Relaxed structures: I-42d MgGeAs2(100) on P63/mmc Sc2O2S(0001)

1 cell of MgGeAs2(100) on 6 of Sc2O2S(0001), with [010] along [1-100]; the film is strained by +2.8% and −4.4% in the plane and +1.1% along its normal. The learned potential PET-MAD placed the film on the substrate, for up to three pairs of terminations. DFT then relaxed up to 6 Å on each side of the interface, with the rest of the substrate held and the rest of the film rigid, and the same atoms of each slab alone.

The strained slab of I-42d MgGeAs2(100) alone (32 As, 16 Ge and 16 Mg atoms), relaxed in r2SCAN+rVV10:
64
Lattice="0 6.1096 0 -10.5821 0 0 0 0 38.4" pbc="T T F"
Ge -8.944 1.369 7.128
Mg -2.243 2.507 8.236
As -6.94 1.437 8.469
As -3.909 4.317 8.526
As -8.615 3.253 8.739
As -0.716 0.588 8.825
Mg -5.01 2.485 10.126
Ge -2.385 5.284 10.132
Mg -7.579 5.499 10.081
Ge -10.247 2.255 10.312
As -3.697 0.653 11.617
As -1.018 3.841 11.555
As -8.935 0.893 11.767
As -6.364 3.898 11.833
Ge -7.649 2.329 13.193
Mg -2.366 2.331 13.193
Mg -10.291 5.387 13.195
Ge -5.01 5.383 13.196
As -6.328 0.804 14.543
As -8.976 3.69 14.698
As -3.681 4.022 14.696
As -1.038 0.803 14.851
Ge -10.301 2.328 16.202
Mg -5 2.332 16.201
Mg -7.657 5.386 16.199
Ge -2.358 5.384 16.2
As -1.037 3.859 17.549
As -3.685 0.635 17.704
As -8.972 0.968 17.703
As -6.329 3.858 17.857
Ge -7.649 2.329 19.206
Mg -2.366 2.331 19.206
Mg -10.291 5.387 19.207
Ge -5.01 5.383 19.209
As -6.328 0.804 20.556
As -8.976 3.69 20.711
As -3.681 4.022 20.709
As -1.038 0.803 20.864
Ge -10.301 2.328 22.215
Mg -5 2.332 22.214
Mg -7.657 5.386 22.212
Ge -2.358 5.384 22.212
As -1.037 3.859 23.562
As -3.685 0.635 23.717
As -8.972 0.968 23.716
As -6.329 3.858 23.87
Ge -7.649 2.329 25.219
Mg -2.366 2.331 25.218
Mg -10.291 5.387 25.22
Ge -5.01 5.383 25.221
As -6.307 0.825 26.582
As -3.754 3.925 26.637
As -8.952 3.748 26.771
As -1.03 0.787 26.925
Ge -2.468 5.299 28.093
Ge -10.252 2.35 28.312
Mg -5.09 2.404 28.342
Mg -7.663 5.559 28.328
As -1.376 3.694 29.633
As -4.059 0.205 29.672
Mg -10.545 5.796 29.661
As -8.703 1.338 29.877
As -5.735 4.463 29.897
Ge -3.832 4.49 31.349

The interface (32 As, 16 Ge, 16 Mg, 36 O, 18 S and 36 Sc atoms), relaxed in r2SCAN+rVV10:
154
Lattice="0 6.1096 0 -10.5821 0 0 0 0 56" pbc="T T F"
O -7.058 2.038 6.809
O -3.53 2.038 6.809
O -0.003 2.038 6.809
O -8.821 5.092 6.809
O -5.294 5.092 6.809
O -1.766 5.092 6.809
Sc -8.823 1.018 7.385
Sc -5.295 1.018 7.385
Sc -1.768 1.018 7.385
Sc -7.059 4.072 7.385
Sc -3.532 4.072 7.385
Sc -0.004 4.072 7.385
S -8.822 3.054 9.169
S -5.295 3.054 9.169
S -1.768 3.054 9.169
S -7.059 6.109 9.169
S -3.531 6.109 9.169
S -0.004 6.109 9.169
Sc -8.822 1.016 10.957
Sc -5.295 1.016 10.957
Sc -1.767 1.016 10.957
Sc -7.058 4.071 10.957
Sc -3.531 4.071 10.957
Sc -0.003 4.071 10.957
O -7.059 2.036 11.472
O -3.532 2.036 11.472
O -0.004 2.036 11.472
O -8.823 5.091 11.472
O -5.295 5.091 11.472
O -1.768 5.091 11.472
O -8.818 1.018 13.103
O -5.291 1.018 13.103
O -1.764 1.018 13.103
O -7.055 4.073 13.103
O -3.527 4.073 13.103
O 0 4.073 13.103
Sc -7.055 2.036 13.626
Sc -3.527 2.036 13.626
Sc 0 2.036 13.626
Sc -8.818 5.091 13.626
Sc -5.291 5.091 13.626
Sc -1.764 5.091 13.626
S -7.055 0 15.419
S -3.527 0 15.419
S 0 0 15.419
S -8.818 3.055 15.419
S -5.291 3.055 15.419
S -1.764 3.055 15.419
Sc -7.055 2.036 17.212
Sc -3.527 2.036 17.212
Sc 0 2.036 17.212
Sc -8.818 5.091 17.212
Sc -5.291 5.091 17.212
Sc -1.764 5.091 17.212
O -8.818 1.018 17.735
O -5.291 1.018 17.735
O -1.764 1.018 17.735
O -7.055 4.073 17.735
O -3.527 4.073 17.735
O 0 4.073 17.735
O -7.035 2.041 19.352
O -3.528 2.034 19.365
O -0.018 2.037 19.357
O -8.818 5.093 19.36
O -5.277 5.087 19.361
O -1.778 5.092 19.373
Sc -8.822 1.024 19.879
Sc -5.288 1.013 19.868
Sc -1.761 1.021 19.892
Sc -7.061 4.074 19.863
Sc -3.52 4.067 19.878
Sc 0 4.073 19.892
S -6.995 0.028 21.645
S -8.814 3.004 21.596
S -1.815 3.039 21.709
S -5.238 3.085 21.693
S -0.033 6.103 21.662
S -3.568 0.038 21.75
Sc -7.051 4.057 23.323
Sc -8.81 0.985 23.469
Sc -1.716 0.992 23.528
Sc -5.334 1.096 23.462
Sc -10.57 4.041 23.468
Sc -3.529 4.145 23.491
O -8.719 4.979 23.686
O -0.031 2.012 23.966
O -6.965 2.11 23.969
O -1.873 5.078 23.978
O -3.586 2.132 24.347
O -5.375 5.184 24.359
As -8.414 0.482 26.074
As -10.172 4.84 26.064
Mg -3.278 2.103 26.356
Mg -6.006 5.35 26.353
Ge -1.411 0.139 26.862
Ge -9.28 2.497 27.225
As -2.74 4.366 27.751
As -5.019 1.009 28.12
As -7.515 3.897 28.085
As -0.192 1.26 28.681
Mg -9.065 5.563 29.509
Ge -6.366 2.442 29.568
Ge -3.864 5.561 29.55
Mg -1.681 2.964 29.738
As -5.095 3.99 30.917
As -2.448 0.772 31.071
As -7.743 1.105 31.072
As -10.387 3.992 31.225
Ge -9.068 2.466 32.577
Mg -3.768 2.463 32.576
Mg -6.424 5.518 32.574
Ge -1.125 5.52 32.574
As -10.386 0.935 33.924
As -7.739 3.827 34.077
As -2.452 4.159 34.079
As -5.096 0.937 34.232
Ge -6.416 2.465 35.581
Mg -1.133 2.463 35.58
Mg -9.059 5.518 35.582
Ge -3.777 5.521 35.583
As -5.095 3.99 36.93
As -2.448 0.772 37.084
As -7.743 1.105 37.085
As -10.387 3.992 37.238
Ge -9.068 2.466 38.59
Mg -3.768 2.463 38.588
Mg -6.424 5.518 38.587
Ge -1.125 5.52 38.587
As -10.386 0.935 39.937
As -7.739 3.827 40.09
As -2.452 4.159 40.091
As -5.096 0.937 40.245
Ge -6.416 2.465 41.593
Mg -1.133 2.463 41.593
Mg -9.059 5.518 41.595
Ge -3.777 5.521 41.596
As -5.095 3.99 42.943
As -2.448 0.772 43.096
As -7.743 1.105 43.098
As -10.387 3.992 43.251
Mg -6.546 5.352 44.474
Ge -9.072 2.51 44.629
Ge -1.117 5.504 44.607
Mg -3.799 2.471 44.657
As -10.352 0.93 45.988
As -5.252 0.736 46.063
As -7.672 3.715 46.217
As -2.419 4.25 46.21
Mg -8.191 6.091 47.116
Mg -1.624 2.123 47.392
Ge -4.014 5.47 47.645
Ge -6.581 2.039 47.679
As -4.861 3.209 49.025
As -3.283 1.3 49.202

The strained slab of I-42d MgGeAs2(100) alone (32 As, 16 Ge and 16 Mg atoms), relaxed in r2SCAN+rVV10:
64
Lattice="0 6.1096 0 -10.5821 0 0 0 0 38.4" pbc="T T F"
As -8.549 0.559 7.11
As -10.104 4.739 7.282
Ge -1.312 5.933 8.57
Ge -9.274 2.493 8.656
Mg -6.869 5.821 8.88
Mg -2.885 1.907 9.139
As -7.733 3.754 10.118
As -2.383 4.272 10.079
As -0.004 1.122 10.197
As -5.052 0.962 10.287
Mg -9.116 5.546 11.627
Ge -6.391 2.492 11.675
Ge -3.781 5.488 11.654
Mg -1.25 2.644 11.802
As -5.08 3.992 13.032
As -2.433 0.774 13.186
As -7.728 1.107 13.187
As -10.372 3.994 13.34
Ge -9.053 2.468 14.692
Mg -3.752 2.465 14.691
Mg -6.409 5.52 14.689
Ge -1.11 5.522 14.689
As -10.371 0.937 16.039
As -7.724 3.829 16.192
As -2.437 4.161 16.194
As -5.081 0.939 16.347
Ge -6.401 2.467 17.695
Mg -1.118 2.465 17.695
Mg -9.043 5.519 17.697
Ge -3.761 5.523 17.698
As -5.08 3.992 19.045
As -2.433 0.774 19.199
As -7.728 1.107 19.2
As -10.372 3.994 19.353
Ge -9.053 2.468 20.704
Mg -3.752 2.465 20.703
Mg -6.409 5.52 20.701
Ge -1.11 5.522 20.702
As -10.371 0.937 22.052
As -7.724 3.829 22.205
As -2.437 4.161 22.206
As -5.081 0.939 22.36
Ge -6.401 2.467 23.708
Mg -1.118 2.465 23.708
Mg -9.043 5.519 23.71
Ge -3.761 5.523 23.711
As -5.08 3.992 25.058
As -2.433 0.774 25.211
As -7.728 1.107 25.213
As -10.372 3.994 25.366
Mg -6.53 5.354 26.589
Ge -9.056 2.512 26.744
Ge -1.102 5.506 26.722
Mg -3.784 2.472 26.771
As -10.337 0.932 28.103
As -5.237 0.738 28.178
As -7.657 3.717 28.332
As -2.404 4.252 28.325
Mg -8.176 6.093 29.231
Mg -1.609 2.125 29.507
Ge -6.565 2.041 29.794
Ge -3.999 5.472 29.759
As -4.846 3.211 31.14
As -3.268 1.302 31.317
